Relaxed point defects in MgTa2N4 (Cmcm)

Each is one defect in a periodic cell, named by the atoms that it adds and removes. Nearby atoms may have rearranged, and its site needn't be the most stable one. Unless it was free, the lattice is the bulk crystal's, which may come from another functional.

One interstitial F atom (FMg14N56Ta28, charge -1), loosely relaxed in r2SCAN:
99
Lattice="0 -9.8923 0 0 0 10.4172 -10.5587 -4.9461 0" pbc="T T T"
N -10.546 -14.801 0.031
N -6.028 -9.838 0.039
N -7.55 -4.909 0.024
N -1.507 -4.889 0.028
Ta -4.541 -11.198 0.828
Ta -10.552 -11.138 0.837
Ta -7.565 -11.144 0.836
Ta -3.011 -6.251 0.833
Ta -6.004 -6.168 0.812
Ta -1.553 -1.231 0.814
Ta -9.051 -6.326 0.872
N -7.379 -7.52 0.991
N -0.162 -2.568 0.983
N -9.055 -12.452 1.18
N -6.052 -12.486 1.16
N -4.504 -7.533 1.172
N -1.496 -7.539 1.161
N -3.041 -2.588 1.176
Mg -6.058 -8.783 2.364
Mg -1.485 -3.829 2.399
Mg -0.025 -8.744 2.472
F -9.055 -7.539 2.485
Mg -7.522 -3.793 2.491
N -7.503 -10.355 2.632
N -4.537 -10.292 2.595
N -1.533 -10.287 2.598
N -0.039 -5.407 2.632
N -6.01 -5.34 2.599
N -3.005 -5.342 2.597
N -9.048 -5.201 2.573
Mg -3.038 -8.766 2.682
Mg -4.51 -3.817 2.666
Mg -9.05 -9.172 3.207
N -9.051 -12.516 4.03
N -6.018 -12.527 3.989
N -4.499 -7.558 4.011
N -1.527 -7.578 3.991
N -3.042 -2.611 4.014
N -7.458 -7.592 4.129
N -0.091 -2.649 4.126
Ta -9.046 -6.266 4.227
Ta -7.501 -11.29 4.427
Ta -4.514 -11.171 4.355
Ta -6.02 -6.292 4.351
Ta -0.029 -6.349 4.426
Ta -3.016 -6.221 4.357
Ta -1.508 -1.338 4.353
N -9.05 -9.89 5.175
N -3.026 -9.9 5.194
N -10.545 -4.991 5.202
N -7.562 -4.994 5.201
N -4.516 -4.955 5.198
N -6.023 -9.942 5.274
N -1.52 -4.993 5.272
Ta -9.042 -13.577 6.029
Ta -1.518 -8.64 6.042
Ta -6.016 -3.698 6.039
Ta -7.532 -8.59 6.068
Ta -4.515 -8.575 6.054
Ta -3.013 -3.627 6.053
Ta -0.002 -3.642 6.064
N -7.528 -12.268 6.376
N -9.047 -7.299 6.414
N -6 -7.286 6.418
N -2.99 -7.304 6.396
N -0.005 -7.32 6.379
N -4.545 -2.361 6.397
N -1.531 -2.339 6.42
Mg -6.023 -10.997 7.644
Mg -7.533 -6.054 7.735
Mg -1.512 -6.055 7.661
Mg 0 -1.108 7.735
N -7.531 -9.498 7.812
N -4.512 -9.495 7.804
N -1.497 -9.483 7.809
N -0.008 -4.552 7.81
N -9.049 -4.545 7.812
N -6.041 -4.537 7.808
N -3.028 -4.548 7.804
Mg -3.005 -11.002 7.871
Mg -4.529 -6.057 7.873
Mg -9.049 -10.977 8.026
N -5.982 -7.264 9.125
N -1.56 -2.317 9.122
N -10.54 -12.219 9.2
N -7.561 -12.216 9.197
N -3 -7.259 9.2
N -9.047 -7.243 9.224
N -4.542 -2.314 9.205
Ta -4.524 -8.574 9.546
Ta -3.036 -3.628 9.542
Ta -9.061 -13.574 9.58
Ta -7.52 -8.526 9.557
Ta -1.499 -8.527 9.554
Ta -6.063 -3.576 9.55
Ta -0.042 -3.579 9.554
N -9.048 -9.89 10.353
N -3.031 -9.873 10.364
N -4.503 -4.931 10.369

One interstitial F atom (FMg14N56Ta28, charge +1), loosely relaxed in r2SCAN:
99
Lattice="0 -9.8923 0 0 0 10.4172 -10.5587 -4.9461 0" pbc="T T T"
N -6.059 -9.87 0.049
N -3.042 -9.911 0.008
N -4.467 -4.958 0.012
N -10.551 -4.947 0.011
N -1.429 -4.918 0.043
F -8.932 -9.634 0.311
Ta -0.062 -6.321 0.841
Ta -9.044 -6.203 0.829
Ta -7.364 -11.302 0.886
Ta -4.399 -11.211 0.883
Ta -3.068 -6.304 0.857
Ta -6.052 -6.182 0.908
Ta -1.445 -1.242 0.892
N -9.038 -12.476 1.163
N -10.538 -7.543 1.198
N -7.519 -7.518 1.206
N -2.954 -2.602 1.227
N -5.961 -12.515 1.304
N -1.53 -7.586 1.253
N -4.556 -7.535 1.253
Mg -1.482 -3.862 2.378
Mg -6.023 -8.77 2.5
N -10.527 -10.298 2.579
N -7.536 -10.274 2.614
N -4.498 -10.275 2.622
N -1.495 -10.269 2.626
Mg -9.037 -8.733 2.634
N -9.04 -5.331 2.609
N -6.033 -5.312 2.642
N -3.009 -5.333 2.612
Mg -10.548 -13.716 2.748
Mg -2.997 -8.749 2.744
Mg -4.51 -3.806 2.744
Mg -7.546 -3.832 2.819
N -9.051 -12.464 4.031
N -10.549 -7.521 4.015
N -7.542 -7.515 4.038
N -1.504 -7.514 4.028
N -3.045 -2.569 4.041
N -6.045 -12.453 4.059
N -4.513 -7.512 4.05
Ta -0.016 -6.214 4.347
Ta -7.548 -11.125 4.362
Ta -4.546 -11.128 4.395
Ta -9.04 -6.204 4.379
Ta -6.018 -6.239 4.404
Ta -3.004 -6.185 4.367
Ta -1.521 -1.327 4.378
N -10.553 -14.791 5.212
N -6.035 -9.841 5.223
N -3.019 -9.838 5.2
N -7.546 -4.89 5.218
N -4.519 -4.885 5.188
N -9.042 -9.87 5.271
N -1.504 -4.939 5.269
Ta -3.051 -3.593 6.049
Ta -0.005 -3.551 6.028
Ta -9.075 -13.48 6.069
Ta -1.519 -8.609 6.089
Ta -7.521 -8.528 6.065
Ta -4.51 -8.542 6.07
Ta -6.057 -3.571 6.068
N -7.553 -12.181 6.442
N -3.003 -7.264 6.444
N -9.038 -7.213 6.41
N -6.019 -7.231 6.419
N -0.01 -7.243 6.418
N -4.526 -2.299 6.441
N -1.524 -2.282 6.382
Mg -9.024 -10.806 7.385
Mg -1.528 -5.951 7.489
Mg -7.56 -5.984 7.726
Mg -3.03 -11.023 7.831
N -4.532 -9.469 7.829
N -1.543 -9.52 7.815
N -7.537 -9.405 7.843
Mg -10.535 -6.003 7.819
N -6.021 -4.525 7.805
N -3.027 -4.508 7.817
N -9.053 -4.448 7.85
N -0.038 -4.414 7.776
Mg -4.519 -6.061 7.896
Mg -6.058 -10.973 7.958
N -9.762 -11.442 9.21
N -0.233 -7.294 9.158
N -6.013 -7.232 9.222
N -1.491 -2.313 9.213
N -7.336 -12.17 9.339
N -9.036 -7.257 9.255
N -3.077 -7.276 9.298
N -4.467 -2.339 9.268
Ta -0.09 -3.545 9.534
Ta -9.019 -13.45 9.612
Ta -4.478 -8.631 9.591
Ta -1.507 -8.6 9.601
Ta -7.436 -8.439 9.569
Ta -6.021 -3.669 9.561
Ta -3.049 -3.68 9.593
N -7.518 -4.908 10.406

One interstitial F atom (FMg14N56Ta28, charge +3), loosely relaxed in r2SCAN:
99
Lattice="0 -9.8923 0 0 0 10.4172 -10.5587 -4.9461 0" pbc="T T T"
N -10.549 -14.818 0.107
N -5.999 -9.893 0.061
N -3.002 -9.801 0.072
N -7.549 -4.944 0.078
N -1.47 -4.888 0.069
Ta -8.913 -6.159 0.811
Ta -4.598 -11.255 0.87
Ta -10.554 -11.179 0.926
Ta -7.581 -11.181 0.886
Ta -5.971 -6.261 0.914
Ta -2.971 -6.302 0.924
Ta -1.671 -0.905 1
N -9.048 -12.489 1.239
N -6.037 -12.516 1.24
N -4.503 -7.557 1.246
N -7.506 -7.529 1.218
N -1.479 -7.539 1.214
N -2.876 -2.529 1.165
F -10.313 -7.702 1.486
N -7.532 -10.304 2.634
N -4.5 -10.321 2.633
Mg -6.024 -8.802 2.573
N -9.033 -5.372 2.625
N -6.007 -5.358 2.648
N -3.01 -5.358 2.645
Mg -7.506 -3.833 2.619
Mg -1.539 -3.835 2.614
Mg -10.48 -13.686 2.656
N -10.552 -10.292 2.656
N -1.465 -10.154 2.798
Mg -9.023 -8.801 2.851
Mg -3.054 -8.758 2.875
Mg -4.529 -3.878 2.902
N -9.031 -12.515 4.046
N -10.536 -7.561 4.025
N -7.527 -7.556 4.039
N -3.006 -2.611 4.026
N -6.012 -12.507 4.056
N -4.504 -7.566 4.064
N -1.499 -7.553 4.057
Ta -10.542 -11.218 4.407
Ta -7.511 -11.214 4.396
Ta -4.504 -11.169 4.398
Ta -6.017 -6.285 4.405
Ta -9.015 -6.227 4.389
Ta -2.994 -6.236 4.415
Ta -1.476 -1.373 4.434
N -9.025 -9.876 5.191
N -4.499 -4.923 5.214
N -6.015 -9.901 5.255
N -3.016 -9.9 5.263
N -10.515 -4.987 5.326
N -7.522 -4.961 5.253
N -1.497 -4.965 5.254
Ta -9.018 -13.519 6.065
Ta -10.512 -8.617 6.052
Ta -7.513 -8.606 6.087
Ta -4.503 -8.568 6.086
Ta -1.489 -8.588 6.055
Ta -3 -3.663 6.083
Ta -6.004 -3.632 6.084
N -10.535 -12.239 6.414
N -7.509 -12.218 6.434
N -9.026 -7.297 6.438
N -6.017 -7.278 6.434
N -2.989 -7.278 6.441
N -1.469 -2.345 6.364
N -4.493 -2.342 6.456
Mg -10.49 -5.973 7.464
Mg -3.021 -10.995 7.647
Mg -7.507 -6.049 7.708
Mg -1.496 -6.046 7.67
Mg -8.968 -11.038 7.796
Mg -5.999 -10.989 7.786
N -10.488 -9.602 7.753
N -1.491 -9.494 7.826
N -9.012 -4.525 7.845
N -6.019 -4.54 7.846
N -7.503 -9.471 7.852
N -4.498 -9.479 7.856
Mg -4.506 -6.059 7.872
N -2.989 -4.518 7.855
N -1.551 -2.405 8.78
N -10.541 -12.224 9.232
N -7.544 -12.233 9.25
N -3.009 -7.259 9.244
N -9.068 -7.333 9.325
N -6.009 -7.272 9.258
N -4.529 -2.359 9.306
Ta -10.475 -8.75 9.502
Ta -1.502 -8.515 9.514
Ta -9.086 -13.51 9.575
Ta -7.498 -8.563 9.608
Ta -4.518 -8.585 9.589
Ta -6.079 -3.626 9.578
Ta -3.128 -3.755 9.681
N -1.088 -2.191 9.934
N -9.04 -9.924 10.405
N -4.495 -4.957 10.412

One interstitial F atom (FMg14N56Ta28, charge +2, atomic moments summing to 0.7 μB), loosely relaxed in r2SCAN:
99
Lattice="0 -9.8923 0 0 0 10.4172 -10.5587 -4.9461 0" pbc="T T T"
N -6.063 -9.87 0.049
N -3.034 -9.915 0.013
N -4.459 -4.962 0.014
N -1.409 -4.922 0.029
N -0.004 -0.003 0.034
F -8.97 -9.69 0.231
Ta -3.092 -6.285 0.841
Ta -9.055 -6.218 0.837
Ta -7.365 -11.3 0.878
Ta -4.413 -11.215 0.892
Ta -0.089 -6.252 0.95
Ta -6.058 -6.187 0.913
Ta -1.449 -1.25 0.908
N -9.061 -12.437 1.124
N -10.541 -7.549 1.204
N -7.523 -7.527 1.207
N -1.482 -7.549 1.239
N -2.961 -2.604 1.234
N -5.967 -12.518 1.303
N -4.551 -7.534 1.255
Mg -1.501 -3.826 2.446
Mg -6.025 -8.773 2.498
N -10.541 -10.261 2.626
N -7.548 -10.267 2.606
N -4.497 -10.276 2.623
N -1.495 -10.265 2.634
N -9.035 -5.327 2.612
N -6.032 -5.318 2.644
N -3 -5.338 2.607
Mg -10.542 -13.717 2.712
Mg -9.032 -8.718 2.684
Mg -4.512 -3.811 2.745
Mg -3.007 -8.752 2.767
Mg -7.534 -3.836 2.841
N -9.046 -12.462 4.022
N -10.549 -7.518 4.022
N -7.538 -7.512 4.046
N -1.501 -7.523 4.031
N -3.034 -2.57 4.043
N -6.039 -12.452 4.058
N -4.506 -7.513 4.053
Ta -7.535 -11.114 4.351
Ta -4.541 -11.134 4.394
Ta -9.04 -6.198 4.38
Ta -6.006 -6.243 4.405
Ta -3.01 -6.175 4.365
Ta 0 -6.241 4.391
Ta -1.516 -1.317 4.387
N -10.55 -14.791 5.222
N -6.029 -9.835 5.22
N -3.013 -9.834 5.205
N -7.545 -4.886 5.216
N -4.51 -4.883 5.186
N -9.036 -9.867 5.267
N -1.506 -4.939 5.276
Ta -1.519 -8.576 6.045
Ta -0.002 -3.552 6.031
Ta -9.051 -13.495 6.074
Ta -7.518 -8.514 6.068
Ta -4.51 -8.546 6.078
Ta -6.047 -3.568 6.071
Ta -3.042 -3.589 6.054
N -7.547 -12.181 6.437
N -2.998 -7.259 6.445
N -9.038 -7.209 6.414
N -6.012 -7.227 6.423
N -0.003 -7.231 6.398
N -4.522 -2.294 6.438
N -1.516 -2.274 6.39
Mg -9.008 -10.789 7.343
Mg -1.529 -5.934 7.478
Mg -7.558 -5.985 7.743
Mg -3.032 -11.024 7.817
N -4.528 -9.47 7.834
N -1.522 -9.497 7.813
N -7.534 -9.403 7.84
Mg -10.526 -6.005 7.77
N -6.019 -4.525 7.804
N -3.029 -4.505 7.818
N -0.024 -4.42 7.779
Mg -4.519 -6.058 7.885
N -9.055 -4.449 7.851
Mg -6.059 -10.971 7.961
N -9.765 -11.551 9.121
N -0.244 -7.319 9.099
N -6.016 -7.239 9.225
N -1.5 -2.302 9.211
N -7.343 -12.175 9.337
N -3.073 -7.301 9.312
N -9.041 -7.249 9.26
N -4.47 -2.341 9.273
Ta -0.099 -3.532 9.527
Ta -9.02 -13.495 9.642
Ta -1.56 -8.677 9.575
Ta -4.501 -8.626 9.596
Ta -7.452 -8.441 9.563
Ta -6.03 -3.671 9.561
Ta -3.05 -3.673 9.59
N -7.516 -4.92 10.412
